Relaxed crystal structures

NaCdPb2 (P4/mmm), relaxed in r2SCAN:
{"group": "P4/mmm", "cell": {"a": 4.832, "c": 4.607}, "sites": [["Na", "1a", 0, 0, 0], ["Cd", "1c", 0.5, 0.5, 0], ["Pb", "2e", 0, 0.5, 0.5]]}

NaCd2 (Fd-3m), relaxed in LDA:
{"group": "Fd-3m", "origin": 2, "cell": {"a": 8.145}, "sites": [["Na", "8b", 0.375, 0.375, 0.375], ["Cd", "16c", 0, 0, 0]]}

K2Cd3Bi4 (Cmce), relaxed in r2SCAN:
{"group": "Cmce", "cell": {"a": 6.796, "b": 17.996, "c": 9.244}, "sites": [["K", "8f", 0, 0.3903, 0.0903], ["Cd", "8e", 0.25, 0.2231, 0.25], ["Cd", "4a", 0, 0, 0], ["Bi", "8e", 0.25, 0.0571, 0.25], ["Bi", "8f", 0, 0.1874, 0.9584]]}

NaCd2Bi2 (P-3m1), relaxed in r2SCAN:
{"group": "P-3m1", "cell": {"a": 4.63, "c": 8.347}, "sites": [["Na", "1a", 0, 0, 0], ["Cd", "2d", "1/3", "2/3", 0.6036], ["Bi", "2d", "1/3", "2/3", 0.2419]]}

RbCd2Bi2 (P-3m1), relaxed in r2SCAN:
{"group": "P-3m1", "cell": {"a": 4.711, "c": 9.454}, "sites": [["Rb", "1a", 0, 0, 0], ["Cd", "2d", "1/3", "2/3", 0.5956], ["Bi", "2d", "1/3", "2/3", 0.2778]]}

NaBa2Cd2Bi4 (Cmce), relaxed in r2SCAN:
{"group": "Cmce", "cell": {"a": 6.933, "b": 17.844, "c": 9.617}, "sites": [["Ba", "8f", 0, 0.3831, 0.075], ["Cd", "8e", 0.25, 0.212, 0.25], ["Na", "4a", 0, 0, 0], ["Bi", "8e", 0.25, 0.0486, 0.25], ["Bi", "8f", 0, 0.194, 0.9326]]}

Ba4Cd5Bi8 (C2/m), no spin, relaxed in r2SCAN:
{"group": "C2/m", "cell": {"a": 17.806, "b": 6.893, "c": 9.313, "beta": 90.17}, "sites": [["Ba", "4i", 0.3832, 0, 0.0749], ["Ba", "4i", 0.1197, 0, 0.5778], ["Cd", "8j", 0.2115, 0.2479, 0.249], ["Cd", "2a", 0, 0, 0], ["Bi", "8j", 0.0448, 0.2396, 0.2569], ["Bi", "4i", 0.1919, 0, 0.9392], ["Bi", "4i", 0.3098, 0, 0.4354]]}

NaBa2Cd2Bi4 (C2/m), no spin, relaxed in r2SCAN:
{"group": "C2/m", "cell": {"a": 18.888, "b": 5.018, "c": 7.438, "beta": 117.45}, "sites": [["Ba", "4i", 0.6412, 0, 0.1697], ["Na", "2d", 0, 0.5, 0.5], ["Cd", "4i", 0.1591, 0, 0.8424], ["Bi", "4i", 0.2953, 0, 0.2873], ["Bi", "4i", 0.9928, 0, 0.7905]]}

NaSr2Cd2Bi4 (C2/m), relaxed in LDA:
{"group": "C2/m", "cell": {"a": 17.815, "b": 4.742, "c": 7.179, "beta": 119.41}, "sites": [["Sr", "4i", 0.6374, 0, 0.1481], ["Na", "2d", 0, 0.5, 0.5], ["Cd", "4i", 0.1579, 0, 0.8393], ["Bi", "4i", 0.2942, 0, 0.312], ["Bi", "4i", 0.9813, 0, 0.7729]]}

RbCd2Bi2 (Pnma), relaxed in LDA:
{"group": "Pnma", "cell": {"a": 9.598, "b": 4.967, "c": 13.08}, "sites": [["Rb", "4c", 0.2466, 0.25, 0.3358], ["Cd", "4c", 0.0829, 0.25, 0.6648], ["Cd", "4c", 0.0912, 0.25, 0.028], ["Bi", "4c", 0.4073, 0.25, 0.655], ["Bi", "4c", 0.3938, 0.25, 0.0422]]}

RbCd2Bi2 (P-3m1), relaxed in LDA:
{"group": "P-3m1", "cell": {"a": 4.571, "c": 9.21}, "sites": [["Rb", "1a", 0, 0, 0], ["Cd", "2d", "1/3", "2/3", 0.5934], ["Bi", "2d", "1/3", "2/3", 0.274]]}

KCd2Bi2 (Pnma), no spin, relaxed in r2SCAN:
{"group": "Pnma", "cell": {"a": 9.941, "b": 4.767, "c": 13.917}, "sites": [["K", "4c", 0.2225, 0.25, 0.3445], ["Cd", "4c", 0.1448, 0.25, 0.67], ["Cd", "4c", 0.0894, 0.25, 0.0369], ["Bi", "4c", 0.4579, 0.25, 0.6636], ["Bi", "4c", 0.3872, 0.25, 0.0451]]}

NaCdPb2 (I4/mmm), relaxed in LDA:
{"group": "I4/mmm", "cell": {"a": 4.732, "c": 18.007}, "sites": [["Na", "4e", 0, 0, 0.1308], ["Cd", "4d", 0, 0.5, 0.25], ["Pb", "4c", 0, 0.5, 0], ["Pb", "4e", 0, 0, 0.3607]]}

Na5Cd4Pb11 (P4/mmm), relaxed in r2SCAN:
{"group": "P4/mmm", "cell": {"a": 4.84, "c": 23.428}, "sites": [["Na", "2g", 0, 0, 0.1021], ["Na", "2h", 0.5, 0.5, 0.2932], ["Na", "1d", 0.5, 0.5, 0.5], ["Cd", "4i", 0, 0.5, 0.1968], ["Pb", "2f", 0, 0.5, 0], ["Pb", "2h", 0.5, 0.5, 0.1101], ["Pb", "2g", 0, 0, 0.2812], ["Pb", "4i", 0, 0.5, 0.3961], ["Pb", "1b", 0, 0, 0.5]]}
